Relaxed structures from a DFT study of a free-standing (001) film of 6 cation layers cut from polar orthorhombic (Pca21) HfO2; polar axis c, 1×2 cell, with 2 × (OH⁻ added on the positive face and H⁺ added on the negative face), doped with 2 Dy for Hf and 1 O vacancy per 52 Å² cell

They can include metastable forms, forms that only their symmetry keeps from distorting, and reference structures, such as a clean host or a free molecule. Many lattices were held, and may come from another functional. Learned potentials proposed many of the starting structures, and made any amorphous part.

A film (2 Dy, 4 H, 22 Hf and 49 O atoms), relaxed in r2SCAN+rVV10:
77
Lattice="5.0147 0 0 0 10.4495 0 0 0 30.4" pbc="T T F"
H 1.509 1.875 6.998
O 2.131 1.24 7.383
O 2.686 4.094 7.436
H 3.448 4.712 7.388
O 4.646 5.927 8.062
O 0.586 8.547 8.135
O 0.278 3.161 8.277
O 4.356 0.55 8.664
Hf 3.512 2.396 8.679
Hf 1.179 4.849 8.732
Hf 1.168 10.353 8.764
Hf 4.033 7.632 8.877
O 2.356 6.45 9.714
O 2.76 9.1 9.737
O 2.164 1.281 9.983
O 2.677 3.813 9.97
O 0.408 4.576 10.661
O 4.691 7.142 10.659
O 0.462 9.745 10.705
O 4.5 2.05 10.783
Hf 3.694 0.203 11.093
Hf 1.498 7.999 11.128
Hf 3.616 5.305 11.186
Hf 1.307 2.737 11.272
O 2.817 9.144 12.344
O 2.33 6.54 12.356
O 2.301 1.289 12.454
O 2.727 3.932 12.466
O 4.645 0.589 13.082
O 4.626 5.813 13.068
O 0.498 8.408 13.07
O 0.432 3.215 13.16
Hf 3.694 2.353 13.693
Hf 1.353 5.012 13.717
Hf 3.745 7.621 13.658
Hf 1.378 10.207 13.663
O 2.342 6.436 14.894
O 2.776 9.034 14.914
O 2.325 1.18 14.954
O 2.765 3.8 14.954
O 4.676 7.124 15.54
O 4.658 1.891 15.586
O 0.442 4.516 15.586
O 0.429 9.732 15.565
Hf 3.71 0.121 16.201
Hf 1.391 2.725 16.194
Hf 3.693 5.347 16.174
Hf 1.398 7.965 16.175
O 2.332 6.534 17.392
O 2.764 9.159 17.447
O 2.341 1.312 17.465
O 2.763 3.925 17.467
O 4.675 5.848 18.013
O 4.664 0.604 18.139
O 0.424 3.205 18.064
O 0.46 8.462 18.114
Hf 3.705 2.407 18.718
Hf 1.339 4.976 18.701
Hf 3.716 7.599 18.656
Hf 1.4 10.242 18.745
O 2.291 6.435 19.837
O 2.288 1.273 19.959
O 2.762 3.801 19.983
O 2.823 9.026 19.961
O 4.625 7.14 20.517
O 0.434 4.518 20.6
O 4.675 1.967 20.652
O 0.585 9.766 20.777
Hf 1.374 7.863 20.972
Hf 1.416 2.788 21.143
Dy 3.671 0.163 21.265
Dy 3.53 5.437 21.361
O 2.229 7.027 22.468
O 2.224 1.378 22.604
O 2.202 4.007 22.731
H 1.718 4.764 23.089
H 2.406 1.883 23.402

A film (2 Dy, 4 H, 22 Hf and 49 O atoms), relaxed in r2SCAN+rVV10:
77
Lattice="5.0147 0 0 0 10.4495 0 0 0 30.6" pbc="T T F"
H 1.553 1.848 7.025
O 2.173 1.216 7.418
H 3.486 4.692 7.419
O 2.725 4.072 7.467
O 4.682 5.91 8.096
O 0.625 8.529 8.174
O 0.317 3.141 8.31
O 4.393 0.529 8.708
Hf 3.55 2.378 8.714
Hf 1.215 4.83 8.762
Hf 1.207 10.335 8.803
Hf 4.072 7.615 8.913
O 2.393 6.434 9.752
O 2.797 9.081 9.771
O 2.199 1.266 10.015
O 2.713 3.797 10.003
O 0.441 4.561 10.685
O 4.728 7.133 10.698
O 4.533 2.035 10.815
O 0.503 9.726 10.751
Hf 3.732 0.186 11.126
Hf 3.651 5.29 11.22
Hf 1.543 7.981 11.166
Hf 1.339 2.724 11.301
O 2.367 6.524 12.398
O 2.859 9.127 12.377
O 2.333 1.271 12.478
O 2.758 3.92 12.504
O 4.673 0.569 13.118
O 4.674 5.806 13.076
O 0.555 8.39 13.137
O 0.458 3.205 13.181
Hf 3.712 2.347 13.731
Hf 3.806 7.596 13.685
Hf 1.415 10.213 13.7
Hf 1.377 4.986 13.754
O 2.403 6.407 14.934
O 2.83 9.016 14.928
O 2.336 1.173 14.972
O 2.774 3.792 15.015
O 4.69 1.864 15.554
O 0.415 4.533 15.594
O 4.714 7.115 15.598
O 0.482 9.688 15.677
Hf 1.495 7.89 16.112
Hf 3.745 0.13 16.212
Hf 1.374 2.765 16.237
Hf 3.696 5.339 16.319
O 2.364 1.348 17.446
O 2.276 6.576 17.466
O 2.7 9.129 17.499
O 2.681 3.961 17.555
O 4.674 0.602 18.028
O 0.307 3.229 18.028
O 4.635 5.928 18.134
Hf 1.42 10.309 18.649
Hf 3.655 2.386 18.808
Hf 1.232 4.894 18.921
Hf 3.566 7.557 18.888
O 0.35 8.579 18.901
O 2.244 1.139 19.951
O 2.129 6.438 19.982
O 2.681 3.719 20.069
O 2.628 9.103 20.156
O 4.646 1.674 20.519
O 0.31 4.439 20.693
O 4.406 7.076 20.742
Hf 1.066 8.004 21.043
Hf 3.599 0.168 21.308
Dy 1.405 2.555 21.495
Dy 3.424 5.277 21.461
O 0.245 9.61 21.813
O 2.019 7.015 22.573
O 2.661 1.094 22.655
O 2.562 3.924 22.98
H 1.919 7.164 23.515
H 2.896 3.244 23.575

A film (2 Dy, 4 H, 22 Hf and 49 O atoms), relaxed in r2SCAN+rVV10:
77
Lattice="5.0147 0 0 0 10.4495 0 0 0 30.6" pbc="T T F"
H 1.505 1.882 7.025
O 2.124 1.25 7.419
H 3.436 4.726 7.422
O 2.675 4.107 7.47
O 4.632 5.946 8.1
O 0.577 8.564 8.177
O 0.268 3.176 8.315
O 4.344 0.565 8.712
Hf 3.501 2.414 8.717
Hf 1.166 4.867 8.765
Hf 1.157 10.371 8.806
Hf 4.023 7.652 8.915
O 2.343 6.47 9.754
O 2.748 9.118 9.773
O 2.149 1.302 10.016
O 2.664 3.833 10.005
O 0.393 4.598 10.688
O 4.677 7.17 10.701
O 4.483 2.071 10.819
O 0.454 9.763 10.754
Hf 3.683 0.222 11.128
Hf 3.602 5.327 11.221
Hf 1.493 8.017 11.168
Hf 1.29 2.76 11.303
O 2.317 6.559 12.398
O 2.81 9.163 12.378
O 2.283 1.307 12.479
O 2.709 3.956 12.504
O 4.623 0.603 13.12
O 4.623 5.841 13.077
O 0.507 8.425 13.14
O 0.41 3.241 13.182
Hf 3.663 2.383 13.731
Hf 3.756 7.633 13.685
Hf 1.366 10.249 13.701
Hf 1.328 5.023 13.753
O 2.353 6.445 14.933
O 2.781 9.053 14.928
O 2.287 1.211 14.971
O 2.726 3.829 15.013
O 4.641 1.901 15.553
O 0.367 4.57 15.593
O 4.664 7.153 15.598
O 0.434 9.725 15.678
Hf 1.445 7.926 16.112
Hf 3.697 0.167 16.211
Hf 1.326 2.802 16.235
Hf 3.647 5.376 16.316
O 2.315 1.384 17.443
O 2.228 6.612 17.463
O 2.654 9.165 17.495
O 2.632 3.997 17.552
O 4.623 0.638 18.03
O 0.259 3.266 18.025
O 4.586 5.963 18.13
Hf 1.372 10.345 18.644
Hf 3.605 2.424 18.805
Hf 1.184 4.931 18.917
Hf 3.519 7.594 18.882
O 0.306 8.611 18.887
O 2.193 1.177 19.947
O 2.081 6.476 19.977
O 2.632 3.758 20.066
O 2.581 9.141 20.149
O 4.593 1.718 20.518
O 0.262 4.479 20.69
O 4.357 7.115 20.736
Hf 1.019 8.041 21.035
Hf 3.549 0.208 21.301
Dy 1.356 2.593 21.492
Dy 3.376 5.316 21.457
O 0.199 9.652 21.798
O 1.969 7.054 22.567
O 2.61 1.131 22.65
O 2.512 3.964 22.976
H 1.869 7.202 23.509
H 2.846 3.288 23.575

A film (2 Dy, 4 H, 22 Hf and 49 O atoms), relaxed in r2SCAN+rVV10:
77
Lattice="5.0147 0 0 0 10.4495 0 0 0 30.6" pbc="T T F"
H 1.589 1.899 6.993
O 2.208 1.266 7.388
O 2.748 4.125 7.44
H 3.51 4.743 7.389
O 4.71 5.955 8.058
O 0.631 8.59 8.112
O 0.341 3.189 8.27
O 4.422 0.589 8.714
Hf 3.575 2.434 8.686
Hf 1.238 4.876 8.735
Hf 1.237 10.38 8.768
Hf 4.098 7.66 8.873
O 2.419 6.478 9.723
O 2.821 9.126 9.724
O 2.222 1.32 9.985
O 2.739 3.845 9.977
O 0.47 4.6 10.658
O 4.759 7.17 10.652
O 0.535 9.764 10.702
O 4.561 2.103 10.81
Hf 3.77 0.238 11.08
Hf 1.569 8.021 11.131
Hf 3.685 5.335 11.19
Hf 1.382 2.77 11.288
O 2.894 9.169 12.339
O 2.379 1.318 12.444
O 2.398 6.564 12.381
O 2.791 3.977 12.481
O 4.734 0.628 13.034
O 4.711 5.825 13.042
O 0.565 8.425 13.048
O 0.536 3.251 13.215
Hf 1.445 10.219 13.637
Hf 3.788 2.378 13.67
Hf 3.819 7.632 13.666
Hf 1.425 5.064 13.755
O 2.426 1.196 14.92
O 2.426 6.44 14.939
O 2.847 9.046 14.939
O 2.858 3.828 14.968
O 4.788 7.064 15.447
O 4.74 1.915 15.542
O 0.468 9.779 15.475
O 0.508 4.512 15.741
Hf 1.513 2.696 16.088
Hf 3.768 0.147 16.234
Hf 1.428 8.006 16.161
Hf 3.762 5.411 16.263
O 2.279 1.371 17.434
O 2.698 3.93 17.534
O 2.39 6.641 17.462
O 2.713 9.247 17.554
O 0.267 8.494 17.777
O 4.677 0.835 17.998
O 4.678 5.941 18.084
Hf 1.418 5.145 18.69
Hf 1.239 10.196 18.704
Hf 3.523 2.338 18.9
Hf 3.705 7.755 18.887
O 0.28 3.438 19.026
O 2.085 1.174 19.941
O 2.077 6.44 20.037
O 4.842 9.361 19.993
O 2.599 3.844 20.177
O 2.365 8.994 20.198
O 4.508 6.869 20.616
O 4.43 1.677 20.703
Hf 1.022 2.758 21.022
Hf 0.926 8.046 21.29
Dy 3.554 10.392 21.517
Dy 3.373 5.363 21.573
O 0.255 4.295 21.97
O 2.058 1.679 22.53
O 0.075 9.216 22.593
O 2.191 7.013 22.691
H 1.815 1.772 23.454
H 2.148 7.294 23.607

A film (2 Dy, 4 H, 22 Hf and 49 O atoms), relaxed in r2SCAN+rVV10:
77
Lattice="5.0147 0 0 0 10.4495 0 0 0 30.6" pbc="T T F"
H 1.502 1.975 7.011
O 2.125 1.34 7.396
O 2.678 4.193 7.446
H 3.44 4.811 7.398
O 4.637 6.027 8.077
O 0.579 8.648 8.15
O 0.271 3.261 8.289
O 4.349 0.651 8.68
Hf 3.505 2.497 8.691
Hf 1.172 4.948 8.744
Hf 1.161 0.005 8.779
Hf 4.025 7.733 8.89
O 2.347 6.55 9.728
O 2.753 9.201 9.749
O 2.157 1.383 9.997
O 2.67 3.913 9.98
O 0.401 4.675 10.673
O 4.683 7.245 10.672
O 0.456 9.848 10.72
O 4.493 2.151 10.801
Hf 3.687 0.304 11.107
Hf 1.491 8.1 11.141
Hf 3.609 5.405 11.197
Hf 1.302 2.837 11.287
O 2.321 6.639 12.373
O 2.811 9.245 12.355
O 2.295 1.389 12.469
O 2.72 4.032 12.471
O 4.638 0.69 13.104
O 4.619 5.91 13.074
O 0.49 8.511 13.077
O 0.428 3.315 13.183
Hf 3.687 2.455 13.711
Hf 1.351 5.117 13.727
Hf 3.743 7.719 13.669
Hf 1.372 10.307 13.676
O 2.759 3.909 14.948
O 2.336 6.538 14.922
O 2.768 9.134 14.923
O 2.315 1.279 14.97
O 4.683 7.222 15.527
O 4.636 1.991 15.627
O 0.436 4.621 15.601
O 0.426 9.839 15.589
Hf 3.692 0.199 16.217
Hf 1.381 2.833 16.194
Hf 3.698 5.467 16.184
Hf 1.395 8.063 16.204
O 2.761 4.026 17.427
O 2.341 6.645 17.449
O 2.311 1.413 17.482
O 2.753 9.243 17.453
O 4.671 5.953 18.032
O 0.43 3.307 18.09
O 0.414 8.556 18.087
O 4.613 0.7 18.202
Hf 3.695 2.529 18.677
Hf 1.378 5.138 18.687
Hf 1.382 10.299 18.704
Hf 3.737 7.652 18.807
O 2.749 3.909 19.877
O 2.808 9.199 19.939
O 2.274 1.327 20.022
O 2.277 6.508 19.964
O 0.407 4.624 20.523
O 0.472 9.892 20.613
O 4.566 7.262 20.691
O 4.576 2.034 20.773
Hf 3.752 0.208 20.99
Hf 1.378 2.971 21.054
Dy 1.446 8.009 21.327
Dy 3.536 5.329 21.407
O 2.317 3.68 22.545
O 2.91 9.883 22.64
O 2.304 6.665 22.876
H 1.942 6.001 23.471
H 3.03 9.887 23.589

A film (2 Dy, 4 H, 22 Hf and 49 O atoms), relaxed in r2SCAN+rVV10:
77
Lattice="5.0147 0 0 0 10.4495 0 0 0 30.5" pbc="T T F"
H 1.62 1.998 7.007
O 2.232 1.367 7.414
H 3.527 4.855 7.428
O 2.766 4.235 7.481
O 4.724 6.066 8.074
O 0.652 8.691 8.21
O 0.363 3.297 8.312
O 4.437 0.687 8.748
Hf 3.594 2.548 8.728
Hf 1.26 0.054 8.809
Hf 1.249 4.991 8.768
Hf 4.094 7.757 8.906
O 2.837 9.24 9.748
O 2.418 6.593 9.759
O 2.238 1.442 10.007
O 2.753 3.968 10.019
O 0.466 4.732 10.689
O 4.747 7.295 10.697
O 4.584 2.202 10.804
O 0.584 9.914 10.79
Hf 3.797 0.353 11.094
Hf 1.562 8.12 11.15
Hf 1.378 2.908 11.31
Hf 3.679 5.45 11.268
O 2.889 9.281 12.327
O 2.421 1.448 12.436
O 2.36 6.689 12.406
O 2.774 4.086 12.534
O 4.678 5.97 13.121
O 4.709 0.705 13.151
O 0.464 3.354 13.18
O 0.508 8.589 13.184
Hf 1.529 10.387 13.536
Hf 3.752 7.752 13.745
Hf 3.759 2.48 13.8
Hf 1.387 5.131 13.794
O 2.231 1.33 14.943
O 2.637 9.196 14.901
O 2.786 3.907 15.049
O 2.383 6.482 14.954
O 4.712 1.994 15.577
O 4.535 7.373 15.631
O 0.46 4.667 15.692
Dy 3.669 0.15 16.327
Hf 1.422 2.784 16.257
Hf 3.69 5.495 16.269
Dy 1.408 8.043 16.388
O 0.644 10.082 17.034
O 2.776 4.05 17.576
O 2.326 6.531 17.625
O 2.537 1.473 17.687
O 2.921 9.114 17.908
O 0.342 3.235 18.014
O 4.692 6.116 18.114
Hf 1.271 5.014 18.655
Hf 1.463 10.345 18.896
Hf 3.682 2.665 19.034
Hf 3.574 7.581 19.104
O 0.358 8.593 19.349
O 4.844 0.962 19.699
O 2.275 3.83 20.049
O 2.095 6.34 20.092
O 2.409 1.358 20.221
O 4.754 3.926 20.548
O 2.609 9.106 20.494
O 4.452 6.736 20.953
Hf 1.021 7.925 21.262
Hf 3.201 5.114 21.377
Hf 3.773 0.283 21.497
Hf 1.254 2.556 21.549
O 0.086 9.378 22.176
O 4.622 1.831 22.313
O 2.203 3.918 22.604
O 2.151 6.726 22.6
O 2.138 0.824 22.676
H 1.409 0.199 22.837
H 1.901 6.477 23.493

A film (2 Dy, 4 H, 22 Hf and 49 O atoms), relaxed in r2SCAN+rVV10:
77
Lattice="5.0147 0 0 0 10.4495 0 0 0 31.1" pbc="T T F"
H 1.91 1.477 7.008
O 2.177 1.252 7.903
H 3.25 4.985 7.949
O 2.495 4.381 8.097
O 0.054 9.057 8.178
O 4.828 6.22 8.449
O 0.042 3.459 8.734
Hf 3.329 2.645 9.116
Hf 1.081 10.355 9.188
Hf 0.999 5.03 9.495
Hf 4.131 7.779 9.457
O 4.542 1.061 9.704
O 2.57 9.14 10.036
O 2.549 6.499 10.327
O 2.203 1.342 10.521
O 2.654 3.828 10.629
O 0.099 9.193 10.743
O 0.013 6.669 10.987
O 0.223 4.121 11.301
Hf 3.706 0.194 11.468
Hf 1.511 7.961 11.699
Hf 3.647 5.304 11.88
Hf 1.447 2.665 12.046
O 0.335 0.935 12.373
O 2.847 9.225 12.671
O 2.28 6.489 12.956
O 2.778 1.329 13.056
O 2.74 3.904 13.163
O 0.528 8.6 13.373
O 4.691 5.809 13.653
O 0.47 3.136 13.925
Hf 1.351 10.409 14.055
Dy 3.727 7.779 14.293
Hf 1.376 5.043 14.406
Hf 3.751 2.352 14.624
O 4.558 0.282 14.799
O 2.074 1.35 15.544
O 2.29 9.112 15.503
O 2.316 6.445 15.639
O 2.76 3.884 15.672
O 0.384 4.624 16.295
O 4.625 7.361 16.391
O 4.506 2.086 16.607
Dy 3.657 0.015 16.815
Hf 1.338 2.791 16.9
Hf 3.645 5.454 16.924
Hf 1.416 7.989 16.975
O 0.578 9.775 17.585
O 2.347 1.347 18.196
O 2.673 4.01 18.168
O 2.214 6.544 18.22
O 2.846 9.001 18.377
O 0.365 3.231 18.844
O 4.597 5.968 18.838
Hf 3.58 2.477 19.373
Hf 1.411 10.252 19.425
Hf 1.248 4.999 19.466
Hf 3.6 7.587 19.682
O 4.634 0.731 19.936
O 0.422 8.487 19.901
O 2.258 1.357 20.749
O 2.715 3.837 20.666
O 2.217 6.372 20.739
O 2.648 9.161 20.981
O 0.277 4.408 21.356
O 4.474 6.954 21.627
Hf 3.842 0.338 21.901
Hf 1.118 7.987 21.881
Hf 3.471 5.219 22.008
Hf 1.508 2.766 22.122
O 4.753 1.991 22.415
O 0.155 9.518 22.623
O 2.231 6.818 23.237
O 2.411 1.094 23.284
O 2.539 4.023 23.283
H 2.838 1.451 24.07
H 1.95 6.484 24.092

A film (2 Dy, 4 H, 22 Hf and 49 O atoms), relaxed in r2SCAN+rVV10:
77
Lattice="5.0147 0 0 0 10.4495 0 0 0 30.9" pbc="T T F"
H 4.358 6.054 7.022
O 2.133 1.693 7.95
H 1.403 2.37 7.898
O 4.507 6.381 7.911
O 1.788 8.828 8.175
O 0.177 3.436 8.384
O 4.449 0.373 8.644
Dy 3.822 8.232 8.992
Hf 1.364 0.007 9.123
Hf 3.8 2.296 9.128
Dy 1.019 5.314 9.228
O 2.756 3.913 10.158
O 2.495 6.667 10.227
O 2.371 1.301 10.465
O 2.686 9.292 10.499
O 4.939 6.953 10.622
O 0.26 9.594 10.787
O 4.779 1.88 10.956
O 0.369 4.49 11.12
Hf 3.658 5.468 11.512
Hf 1.427 8.025 11.532
Hf 1.462 2.827 11.599
Hf 3.731 0.197 11.664
O 2.798 4.009 12.811
O 2.356 6.605 12.812
O 2.363 1.392 12.918
O 2.785 9.209 12.937
O 4.701 5.953 13.389
O 0.414 8.539 13.395
O 4.721 0.689 13.494
O 0.471 3.28 13.535
Hf 3.742 2.459 14.135
Hf 1.379 5.068 14.079
Hf 3.737 7.672 14.109
Hf 1.412 10.276 14.146
O 2.362 1.243 15.409
O 2.774 3.873 15.368
O 2.363 6.457 15.355
O 2.796 9.072 15.455
O 4.726 7.137 15.919
O 4.69 1.943 15.986
O 0.43 4.575 16.002
O 0.437 9.776 15.968
Hf 3.734 0.176 16.645
Hf 1.399 2.802 16.616
Hf 3.708 5.428 16.638
Hf 1.395 7.989 16.625
O 2.359 1.397 17.9
O 2.762 4.001 17.892
O 2.359 6.63 17.907
O 2.8 9.242 18.058
O 0.395 8.479 18.347
O 4.738 0.751 18.423
O 0.403 3.314 18.499
O 4.651 5.974 18.549
Hf 3.718 2.422 19.124
Hf 1.348 5.094 19.11
Hf 1.351 10.258 19.133
Hf 3.747 7.734 19.304
O 2.335 1.235 20.411
O 2.69 3.823 20.35
O 2.274 6.399 20.406
O 4.952 9.488 20.457
O 2.461 9.104 20.785
O 4.739 1.765 21.147
O 0.24 4.412 21.11
O 4.588 7.026 21.164
Hf 1.489 2.796 21.642
Hf 3.448 5.289 21.648
Hf 3.757 0.104 21.706
Hf 0.95 8.214 21.868
O 2.293 1.155 22.932
O 2.518 4.021 22.876
O 2.244 6.917 22.95
O 4.874 9.436 22.981
H 2.373 1.304 23.878
H 2.136 6.662 23.871

A film (2 Dy, 4 H, 22 Hf and 49 O atoms), relaxed in r2SCAN+rVV10:
77
Lattice="5.0147 0 0 0 10.4495 0 0 0 30.3" pbc="T T F"
H 3.459 0.168 6.991
O 2.884 0.906 7.264
O 2.78 4.747 7.261
H 3.509 5.406 7.291
O 4.755 9.296 7.62
O 0.643 3.218 8.002
O 4.782 6.346 8.066
Dy 3.541 2.785 8.264
Dy 1.082 0.297 8.53
Hf 1.198 5.064 8.562
Hf 4.03 8.043 8.912
O 2.32 6.682 9.637
O 2.527 9.308 9.646
O 2.393 1.505 9.843
O 2.629 4.047 9.837
O 4.853 1.693 10.108
O 0.078 9.505 10.231
O 0.259 4.549 10.431
O 4.653 7.159 10.695
Hf 3.598 0.302 10.978
Hf 1.313 2.838 10.999
Hf 3.572 5.441 11.048
Hf 1.411 8.082 11.046
O 2.263 1.396 12.31
O 2.685 3.994 12.324
O 2.228 6.599 12.283
O 2.713 9.241 12.258
O 4.641 0.726 12.812
O 0.338 3.298 12.906
O 4.557 5.871 12.998
O 0.399 8.551 12.954
Hf 3.682 7.674 13.533
Hf 3.633 2.468 13.562
Hf 1.293 5.059 13.571
Hf 1.319 10.319 13.557
O 2.286 1.259 14.829
O 2.681 3.87 14.839
O 2.278 6.483 14.805
O 2.738 9.103 14.831
O 4.625 1.949 15.382
O 4.631 7.175 15.383
O 0.382 9.824 15.408
O 0.354 4.579 15.481
Hf 1.324 8.02 16.034
Hf 3.66 0.191 16.067
Hf 1.315 2.803 16.079
Hf 3.625 5.451 16.079
O 2.295 1.407 17.331
O 2.69 4.018 17.343
O 2.273 6.651 17.342
O 2.724 9.255 17.462
O 4.667 0.774 17.844
O 0.322 8.494 17.771
O 0.332 3.32 17.956
O 4.566 5.986 17.99
Hf 1.271 5.114 18.545
Hf 3.639 2.437 18.572
Hf 1.272 10.267 18.552
Hf 3.67 7.749 18.726
O 2.249 1.249 19.841
O 2.604 3.84 19.793
O 2.187 6.417 19.844
O 4.873 9.507 19.88
O 2.383 9.116 20.199
O 4.651 1.78 20.576
O 0.152 4.427 20.558
O 4.503 7.043 20.589
Hf 3.674 0.115 21.132
Hf 1.403 2.813 21.079
Hf 3.362 5.306 21.088
Hf 0.871 8.226 21.287
O 2.43 4.037 22.314
O 2.21 1.164 22.36
O 2.163 6.938 22.383
O 4.793 9.446 22.402
H 2.283 1.3 23.309
H 2.055 6.692 23.306

A film (2 Dy, 4 H, 22 Hf and 49 O atoms), relaxed in r2SCAN+rVV10:
77
Lattice="5.0147 0 0 0 10.4495 0 0 0 30.8" pbc="T T F"
H 2.473 0.518 6.981
O 2.81 4.681 7.729
H 3.577 5.309 7.746
O 2.486 0.902 7.86
O 0.06 9.639 8.148
O 4.872 6.252 8.319
O 0.609 3.222 8.504
Dy 3.538 2.741 8.718
Hf 1.217 5.044 9.022
Dy 4.036 8.042 9.169
Hf 1.118 0.25 9.354
O 2.273 6.632 10.157
O 2.497 9.37 10.193
O 2.689 4.015 10.316
O 2.487 1.515 10.353
O 4.956 1.598 10.563
O 0.122 9.537 10.842
O 0.285 4.525 10.928
O 4.659 7.132 11.113
Hf 3.621 0.265 11.543
Hf 1.359 2.867 11.498
Hf 3.589 5.453 11.521
Hf 1.399 8.017 11.536
O 2.265 1.382 12.817
O 2.695 3.982 12.818
O 2.244 6.577 12.796
O 2.724 9.208 12.775
O 4.644 0.713 13.346
O 0.342 3.282 13.39
O 4.573 5.865 13.482
O 0.405 8.519 13.469
Hf 3.684 7.653 14.043
Hf 3.638 2.462 14.074
Hf 1.298 5.045 14.068
Hf 1.331 10.285 14.064
O 2.288 1.241 15.334
O 2.681 3.855 15.342
O 2.281 6.462 15.316
O 2.74 9.085 15.344
O 4.625 1.938 15.894
O 4.633 7.154 15.896
O 0.384 9.806 15.914
O 0.349 4.558 15.973
Hf 1.326 8.002 16.543
Hf 3.664 0.175 16.573
Hf 1.318 2.788 16.585
Hf 3.629 5.434 16.589
O 2.298 1.392 17.838
O 2.69 4.002 17.85
O 2.276 6.636 17.854
O 2.729 9.24 17.971
O 0.326 8.48 18.279
O 4.672 0.759 18.351
O 0.333 3.308 18.46
O 4.571 5.97 18.499
Hf 3.644 2.421 19.078
Hf 1.274 5.099 19.058
Hf 1.278 10.252 19.059
Hf 3.674 7.734 19.235
O 2.256 1.234 20.349
O 2.613 3.825 20.301
O 2.193 6.402 20.355
O 4.881 9.493 20.389
O 2.391 9.101 20.707
O 4.66 1.765 21.085
O 0.161 4.413 21.064
O 4.511 7.028 21.097
Hf 3.682 0.1 21.64
Hf 1.412 2.797 21.588
Hf 3.37 5.292 21.597
Hf 0.88 8.211 21.795
O 2.439 4.022 22.823
O 2.221 1.152 22.871
O 2.172 6.926 22.892
O 4.801 9.43 22.91
H 2.306 1.3 23.816
H 2.073 6.692 23.819

A film (2 Dy, 4 H, 22 Hf and 49 O atoms), relaxed in r2SCAN+rVV10:
77
Lattice="5.0147 0 0 0 10.4495 0 0 0 30.1" pbc="T T F"
H 3.706 0.226 7.015
H 3.708 5.007 6.996
O 3.111 4.224 7.055
O 3.129 1.012 7.217
O 4.79 9.376 7.404
O 4.679 6.375 7.681
O 0.601 2.815 7.816
Dy 1.271 5.031 8.195
Dy 1.138 0.36 8.298
Hf 3.714 2.661 8.297
Hf 4.094 8.008 8.639
O 2.409 6.68 9.429
O 2.606 9.299 9.426
O 2.737 3.956 9.622
O 2.452 1.484 9.67
O 4.863 1.701 9.976
O 0.166 9.523 10.03
O 0.289 4.465 10.176
O 4.77 7.111 10.387
Hf 3.653 0.233 10.8
Hf 1.378 2.844 10.825
Hf 3.644 5.432 10.802
Hf 1.485 8.067 10.8
O 2.314 1.368 12.12
O 2.741 3.99 12.11
O 2.307 6.589 12.064
O 2.774 9.209 12.059
O 4.689 0.695 12.635
O 0.399 3.284 12.714
O 4.638 5.865 12.74
O 0.449 8.529 12.723
Hf 3.744 7.649 13.325
Hf 3.69 2.444 13.358
Hf 1.359 5.054 13.36
Hf 1.373 10.288 13.353
O 2.34 1.237 14.629
O 2.744 3.851 14.63
O 2.347 6.459 14.599
O 2.794 9.078 14.628
O 4.68 1.93 15.182
O 4.701 7.143 15.166
O 0.437 9.796 15.203
O 0.414 4.561 15.268
Hf 1.386 7.997 15.831
Hf 3.717 0.17 15.86
Hf 1.375 2.784 15.868
Hf 3.688 5.426 15.877
O 2.352 1.388 17.126
O 2.748 3.996 17.137
O 2.335 6.63 17.137
O 2.784 9.235 17.257
O 4.725 0.752 17.639
O 0.381 8.473 17.565
O 0.39 3.301 17.747
O 4.629 5.965 17.785
Hf 1.332 5.092 18.342
Hf 1.333 10.248 18.346
Hf 3.7 2.415 18.363
Hf 3.731 7.729 18.522
O 2.312 1.228 19.636
O 2.669 3.819 19.587
O 2.251 6.396 19.639
O 4.936 9.486 19.675
O 2.447 9.096 19.993
O 0.219 4.408 20.35
O 4.716 1.76 20.372
O 4.568 7.023 20.383
Hf 3.738 0.094 20.927
Hf 1.468 2.792 20.873
Hf 3.427 5.286 20.882
Hf 0.936 8.205 21.081
O 2.497 4.015 22.108
O 2.274 1.145 22.156
O 2.229 6.919 22.177
O 4.858 9.425 22.197
H 2.356 1.29 23.102
H 2.128 6.682 23.104
